Relaxed structures from a DFT study of SiH3 adsorbed on Ni/Si-terminated NiSi(111) precovered with 1.9 acac per nm²

They can include metastable forms and reference structures, such as a clean host or a free molecule. Learned potentials proposed many of the starting structures, and made any amorphous part.

A slab (C15H24Ni56O6Si65), relaxed in rev-vdW-DF2 with the first 68 atoms held:
166
Lattice="12.7812 0 0 -2.3901 12.0786 0 0 0 25" pbc="T T F"
Si 12.391 1.375 6
Si 5.402 4.395 6
Si 11.195 7.415 6
Si 4.207 10.434 6
Ni 7.761 0.351 6.214
Ni 0.773 3.371 6.214
Ni 6.566 6.391 6.214
Ni -0.422 9.41 6.214
Si 2.795 2.331 6.349
Si 8.588 5.351 6.349
Si 1.6 8.37 6.349
Si 7.393 11.39 6.349
Si 8.068 2.721 6.425
Si 1.08 5.741 6.425
Si 6.873 8.76 6.425
Si -0.115 11.78 6.425
Ni 10.09 1.681 6.56
Ni 3.102 4.701 6.56
Ni 8.895 7.721 6.56
Ni 1.907 10.74 6.56
Si 5.46 0.657 6.774
Si 11.253 3.677 6.774
Si 4.265 6.697 6.774
Si 10.058 9.716 6.774
Ni 4.741 2.824 7.511
Ni 10.534 5.844 7.511
Ni 3.546 8.863 7.511
Ni 9.339 11.883 7.511
Ni 1.213 1.257 7.78
Ni 7.007 4.277 7.78
Ni 0.018 7.296 7.78
Ni 5.811 10.316 7.78
Si 7.483 0.404 8.517
Si 0.494 3.424 8.517
Si 6.288 6.443 8.517
Si -0.701 9.463 8.517
Ni 8.646 2.4 8.731
Ni 1.658 5.42 8.731
Ni 7.451 8.439 8.731
Ni 0.463 11.459 8.731
Si 10.668 1.36 8.866
Si 3.16 1.75 8.942
Si 3.68 4.379 8.866
Si 8.953 4.77 8.942
Si 9.473 7.399 8.866
Si 1.965 7.789 8.942
Si 2.485 10.419 8.866
Si 7.758 10.809 8.942
Ni 5.182 0.71 9.077
Ni 10.975 3.73 9.077
Ni 3.987 6.749 9.077
Ni 9.78 9.769 9.077
Si 6.345 2.706 9.291
Si -0.643 5.725 9.291
Si 5.15 8.745 9.291
Si -1.838 11.765 9.291
Ni -0.167 1.853 10.028
Ni 5.627 4.873 10.028
Ni -1.362 7.892 10.028
Ni 4.432 10.912 10.028
Ni 9.087 0.286 10.296
Ni 2.099 3.305 10.296
Ni 7.892 6.325 10.296
Ni 0.903 9.345 10.296
Si 8.368 2.453 11.033
Si 1.38 5.472 11.033
Si 7.173 8.492 11.033
Si 0.185 11.512 11.033
Ni 3.736 1.441 11.248
Ni 8.33 10.508 11.25
Ni 9.521 4.477 11.27
Ni 2.55 7.496 11.256
Si 5.76 0.38 11.404
Si 11.052 0.764 11.45
Si 11.552 3.397 11.389
Si 4.057 3.791 11.408
Si 4.579 6.434 11.394
Si 9.838 6.842 11.382
Si 10.35 9.454 11.388
Si 2.854 9.837 11.433
Ni -0.922 5.737 11.54
Ni 6.075 2.711 11.553
Ni 4.875 8.771 11.567
Ni -2.098 11.789 11.554
Si 1.448 1.726 11.835
Si 7.217 4.754 11.825
Si 0.269 7.736 11.813
Si 6.052 10.786 11.83
Ni 0.731 3.886 12.56
Ni -0.525 9.942 12.589
Ni 7.654 0.922 12.681
Ni 6.441 6.984 12.695
Ni 9.952 2.337 12.805
Ni 2.968 5.362 12.765
Ni 8.766 8.396 12.805
Ni 1.734 11.377 12.797
Ni 10.336 6.405 13.535
Si 3.447 1.386 13.613
Ni 4.629 3.43 13.605
Si 9.172 4.374 13.63
Si 2.254 7.402 13.646
Si 8.071 10.443 13.635
Ni 11.67 0.4 13.658
Ni 3.348 9.472 13.657
Si 11.867 2.804 13.92
Si -0.526 5.304 13.901
Si 10.713 8.709 13.92
Si 4.832 5.763 13.958
Ni -0.064 7.568 14.014
Si -1.367 11.563 14.034
Si 3.638 11.793 13.957
Ni 1.113 1.755 14.116
Si 6.698 2.518 14.087
Ni 6.9 4.763 14.083
Si 5.436 8.556 14.115
Ni 5.721 10.794 14.072
Si 9.46 0.64 14.201
Si 2.453 3.712 14.194
Si 8.21 6.728 14.207
Si 1.114 9.656 14.209
O 6.747 1.843 15.643
C 6.255 0.492 15.741
O 5.502 7.87 15.672
O 0.481 10.157 15.695
C -0.891 10.583 15.749
H 0.932 1.725 15.804
C 5.039 6.508 15.758
C 10.903 9.353 15.768
O 9.33 0.789 15.896
O 8.11 6.859 15.909
O -0.401 7.523 16.072
Si 1.587 3.115 16.23
C 6.114 5.516 16.164
H 9.948 9.697 16.19
C 4.92 11.564 16.153
H 4.29 1.145 16.32
C 7.476 5.693 16.303
H 3.038 7.095 16.34
C 6.283 11.723 16.299
C -1.317 8.225 16.549
H 5.72 4.592 16.598
H 9.321 4.621 16.566
H 8.094 10.619 16.586
H 4.508 10.651 16.594
C 5.076 0.472 16.696
C 3.856 6.456 16.71
H 0.454 3.869 16.847
H 3.474 5.428 16.813
H 2.26 11.541 16.792
H 2.062 0.165 17.013
C -1.042 11.411 17.016
C 8.351 4.751 17.072
C 7.13 10.779 17.094
H -2.061 11.819 17.098
H 7.877 3.769 17.201
H 6.634 9.81 17.244
H 2.562 2.672 17.276
H 5.393 0.833 17.69
H 4.159 6.822 17.706
H 9.834 7.642 17.755
C 10.899 7.894 17.895
H -0.833 10.794 17.907
H 8.557 5.188 18.065
H 7.35 11.24 18.073
H -1.351 7.046 18.344
H 10.937 8.77 18.561

A slab (C15H24Ni56O6Si65), relaxed in rev-vdW-DF2 with the first 68 atoms held:
166
Lattice="12.7812 0 0 -2.3901 12.0786 0 0 0 25" pbc="T T F"
Si 12.391 1.375 6
Si 5.402 4.395 6
Si 11.195 7.415 6
Si 4.207 10.434 6
Ni 7.761 0.351 6.214
Ni 0.773 3.371 6.214
Ni 6.566 6.391 6.214
Ni -0.422 9.41 6.214
Si 2.795 2.331 6.349
Si 8.588 5.351 6.349
Si 1.6 8.37 6.349
Si 7.393 11.39 6.349
Si 8.068 2.721 6.425
Si 1.08 5.741 6.425
Si 6.873 8.76 6.425
Si -0.115 11.78 6.425
Ni 10.09 1.681 6.56
Ni 3.102 4.701 6.56
Ni 8.895 7.721 6.56
Ni 1.907 10.74 6.56
Si 5.46 0.657 6.774
Si 11.253 3.677 6.774
Si 4.265 6.697 6.774
Si 10.058 9.716 6.774
Ni 4.741 2.824 7.511
Ni 10.534 5.844 7.511
Ni 3.546 8.863 7.511
Ni 9.339 11.883 7.511
Ni 1.213 1.257 7.78
Ni 7.007 4.277 7.78
Ni 0.018 7.296 7.78
Ni 5.811 10.316 7.78
Si 7.483 0.404 8.517
Si 0.494 3.424 8.517
Si 6.288 6.443 8.517
Si -0.701 9.463 8.517
Ni 8.646 2.4 8.731
Ni 1.658 5.42 8.731
Ni 7.451 8.439 8.731
Ni 0.463 11.459 8.731
Si 10.668 1.36 8.866
Si 3.16 1.75 8.942
Si 3.68 4.379 8.866
Si 8.953 4.77 8.942
Si 9.473 7.399 8.866
Si 1.965 7.789 8.942
Si 2.485 10.419 8.866
Si 7.758 10.809 8.942
Ni 5.182 0.71 9.077
Ni 10.975 3.73 9.077
Ni 3.987 6.749 9.077
Ni 9.78 9.769 9.077
Si 6.345 2.706 9.291
Si -0.643 5.725 9.291
Si 5.15 8.745 9.291
Si -1.838 11.765 9.291
Ni -0.167 1.853 10.028
Ni 5.627 4.873 10.028
Ni -1.362 7.892 10.028
Ni 4.432 10.912 10.028
Ni 9.087 0.286 10.296
Ni 2.099 3.305 10.296
Ni 7.892 6.325 10.296
Ni 0.903 9.345 10.296
Si 8.368 2.453 11.033
Si 1.38 5.472 11.033
Si 7.173 8.492 11.033
Si 0.185 11.512 11.033
Ni 8.323 10.507 11.248
Ni 3.748 1.444 11.25
Ni 9.519 4.474 11.272
Ni 2.549 7.491 11.261
Si 5.76 0.376 11.407
Si 11.544 3.384 11.408
Si 4.05 3.789 11.43
Si 4.559 6.415 11.412
Si 9.839 6.84 11.383
Si 10.343 9.457 11.385
Si 2.855 9.833 11.432
Si 11.049 0.767 11.468
Ni -0.924 5.731 11.537
Ni 6.071 2.713 11.558
Ni 4.873 8.762 11.568
Ni -2.096 11.798 11.569
Si 1.463 1.718 11.739
Si 7.215 4.751 11.826
Si 0.272 7.727 11.817
Si 6.044 10.789 11.828
Ni 0.718 3.88 12.536
Ni -0.524 9.92 12.573
Ni 7.644 0.928 12.682
Ni 6.436 6.973 12.683
Ni 9.956 2.35 12.816
Ni 2.946 5.317 12.81
Ni 8.763 8.397 12.806
Ni 1.731 11.37 12.793
Ni 10.339 6.401 13.534
Si 3.403 1.364 13.632
Ni 4.58 3.422 13.629
Si 9.165 4.373 13.632
Si 8.056 10.446 13.633
Ni 11.658 0.394 13.676
Si 2.252 7.387 13.655
Ni 3.347 9.463 13.654
Ni 1.076 1.68 13.896
Si -0.521 5.286 13.894
Si 10.711 8.706 13.928
Si 11.888 2.79 13.994
Si 4.811 5.76 13.982
Ni -0.07 7.558 14.021
Si -1.366 11.541 14.009
Si 3.625 11.791 13.96
Si 6.657 2.522 14.085
Ni 6.888 4.766 14.081
Si 5.461 8.573 14.081
Ni 5.713 10.808 14.068
Si 9.451 0.657 14.207
Si 8.212 6.722 14.2
Si 1.111 9.649 14.206
Si 2.345 3.599 14.255
O 6.733 1.845 15.639
O 5.572 7.894 15.633
C 6.239 0.495 15.742
O 0.48 10.176 15.685
C -0.891 10.605 15.723
C 5.077 6.548 15.764
C 10.908 9.371 15.775
O 9.311 0.795 15.9
O 8.144 6.849 15.903
O -0.401 7.536 16.071
C 4.904 11.564 16.148
C 6.135 5.537 16.166
H 9.957 9.715 16.204
H 4.281 1.163 16.332
C 7.498 5.696 16.308
C 6.268 11.724 16.294
H 3.086 7.157 16.364
Si 1.704 3.676 16.54
H 5.724 4.623 16.607
H 9.329 4.597 16.564
C -1.296 8.255 16.561
H 8.084 10.629 16.584
H 4.492 10.65 16.586
C 5.063 0.481 16.701
H 1.999 0.307 16.837
C 3.931 6.571 16.758
H 2.239 11.555 16.798
H 0.677 2.644 16.881
H 1.155 5.009 16.945
C -1.055 11.515 16.932
H 3.582 5.557 16.99
H -2.09 11.883 17
C 8.364 4.745 17.075
C 7.117 10.78 17.088
H 7.876 3.771 17.213
H 6.626 9.809 17.231
H 2.905 3.377 17.391
H 5.388 0.837 17.695
H 4.272 7.041 17.697
H 9.904 7.678 17.834
C 10.967 7.959 17.933
H -0.795 10.985 17.864
H 8.585 5.185 18.064
H 7.33 11.239 18.07
H -1.252 7.138 18.394
H 11.003 8.858 18.568

A slab (C15H24Ni56O6Si65), relaxed in rev-vdW-DF2 with the first 68 atoms held:
166
Lattice="12.7812 0 0 -2.3901 12.0786 0 0 0 25" pbc="T T F"
Si 12.391 1.375 6
Si 5.402 4.395 6
Si 11.195 7.415 6
Si 4.207 10.434 6
Ni 7.761 0.351 6.214
Ni 0.773 3.371 6.214
Ni 6.566 6.391 6.214
Ni -0.422 9.41 6.214
Si 2.795 2.331 6.349
Si 8.588 5.351 6.349
Si 1.6 8.37 6.349
Si 7.393 11.39 6.349
Si 8.068 2.721 6.425
Si 1.08 5.741 6.425
Si 6.873 8.76 6.425
Si -0.115 11.78 6.425
Ni 10.09 1.681 6.56
Ni 3.102 4.701 6.56
Ni 8.895 7.721 6.56
Ni 1.907 10.74 6.56
Si 5.46 0.657 6.774
Si 11.253 3.677 6.774
Si 4.265 6.697 6.774
Si 10.058 9.716 6.774
Ni 4.741 2.824 7.511
Ni 10.534 5.844 7.511
Ni 3.546 8.863 7.511
Ni 9.339 11.883 7.511
Ni 1.213 1.257 7.78
Ni 7.007 4.277 7.78
Ni 0.018 7.296 7.78
Ni 5.811 10.316 7.78
Si 7.483 0.404 8.517
Si 0.494 3.424 8.517
Si 6.288 6.443 8.517
Si -0.701 9.463 8.517
Ni 8.646 2.4 8.731
Ni 1.658 5.42 8.731
Ni 7.451 8.439 8.731
Ni 0.463 11.459 8.731
Si 10.668 1.36 8.866
Si 3.16 1.75 8.942
Si 3.68 4.379 8.866
Si 8.953 4.77 8.942
Si 9.473 7.399 8.866
Si 1.965 7.789 8.942
Si 2.485 10.419 8.866
Si 7.758 10.809 8.942
Ni 5.182 0.71 9.077
Ni 10.975 3.73 9.077
Ni 3.987 6.749 9.077
Ni 9.78 9.769 9.077
Si 6.345 2.706 9.291
Si -0.643 5.725 9.291
Si 5.15 8.745 9.291
Si -1.838 11.765 9.291
Ni -0.167 1.853 10.028
Ni 5.627 4.873 10.028
Ni -1.362 7.892 10.028
Ni 4.432 10.912 10.028
Ni 9.087 0.286 10.296
Ni 2.099 3.305 10.296
Ni 7.892 6.325 10.296
Ni 0.903 9.345 10.296
Si 8.368 2.453 11.033
Si 1.38 5.472 11.033
Si 7.173 8.492 11.033
Si 0.185 11.512 11.033
Ni 9.566 4.465 11.163
Ni 2.53 7.472 11.249
Ni 3.729 1.455 11.267
Ni 8.319 10.508 11.265
Si 5.766 0.402 11.368
Si 11.031 0.779 11.438
Si 11.583 3.411 11.389
Si 4.061 3.803 11.419
Si 4.591 6.438 11.383
Si 9.845 6.818 11.432
Si 10.342 9.446 11.411
Si 2.854 9.848 11.443
Ni -0.908 5.749 11.549
Ni 6.107 2.751 11.611
Ni 4.851 8.783 11.568
Ni -2.133 11.785 11.573
Si 1.417 1.739 11.832
Si 7.269 4.732 11.755
Si 0.237 7.783 11.828
Si 6.035 10.786 11.858
Ni 7.704 0.891 12.588
Ni 6.566 6.912 12.597
Ni 9.944 2.358 12.742
Ni 0.653 3.971 12.699
Ni -0.567 10.015 12.704
Ni 2.989 5.393 12.832
Ni 8.73 8.354 12.844
Ni 1.742 11.405 12.779
Si 9.35 4.445 13.467
Si 3.367 1.372 13.615
Ni 4.583 3.42 13.616
Ni 10.44 6.485 13.638
Si 2.223 7.453 13.618
Si 8.021 10.469 13.641
Ni 11.476 0.463 13.693
Ni 3.419 9.528 13.745
Si 5.44 8.458 13.815
Si 4.962 5.791 13.872
Si 3.651 11.927 13.864
Si 11.775 2.79 14.02
Ni 6.94 4.626 13.968
Si 10.62 8.801 13.968
Ni 1.077 1.764 14.09
Si 6.406 2.197 14.138
Si -0.275 5.563 14.109
Ni -0.073 7.81 14.084
Ni 5.712 10.798 14.138
Si -1.618 11.599 14.121
Si 2.432 3.693 14.21
Si 8.242 6.581 14.241
Si 1.205 9.781 14.236
Si 9.248 0.856 14.32
O 8.725 1.652 15.722
C 7.868 3.921 15.715
H 8.954 4.057 15.697
O -0.125 4.882 15.658
O -1.548 10.916 15.678
C 7.499 2.439 15.781
C -0.655 3.551 15.812
C 10.775 9.55 15.761
Si 4.268 10.02 15.84
H 5.704 10.812 15.809
O 2.408 3.786 15.916
O 7.898 6.319 15.908
O 1.036 9.912 15.924
C 7.15 5.111 16.015
C 0.39 2.493 16.136
C -0.942 8.56 16.182
C 1.754 2.637 16.304
C 0.42 8.734 16.309
H 8.766 10.138 16.298
H 3.548 1.477 16.535
H -0.042 1.588 16.577
H -1.34 7.635 16.608
H 2.257 7.639 16.575
H 5.47 6.23 16.737
H 4.663 8.863 16.713
C 9.566 9.483 16.678
H 3.471 10.954 16.7
H 5.228 4.467 16.8
H 10.428 4.454 16.787
H 9.169 8.458 16.752
C 11.106 3.603 16.94
C 5.966 5.268 16.927
H 6.6 0.928 17.031
C 6.759 2.015 17.044
H 10.522 2.676 17.017
C 2.601 1.667 17.065
H 5.779 2.504 17.122
C 1.296 7.802 17.09
H 2.082 0.712 17.224
H 0.812 6.83 17.249
H 9.842 9.83 17.689
H 7.356 2.274 17.936
H 11.638 3.777 17.892
H 2.857 2.115 18.041
H 6.318 5.271 17.975
H 1.525 8.267 18.065
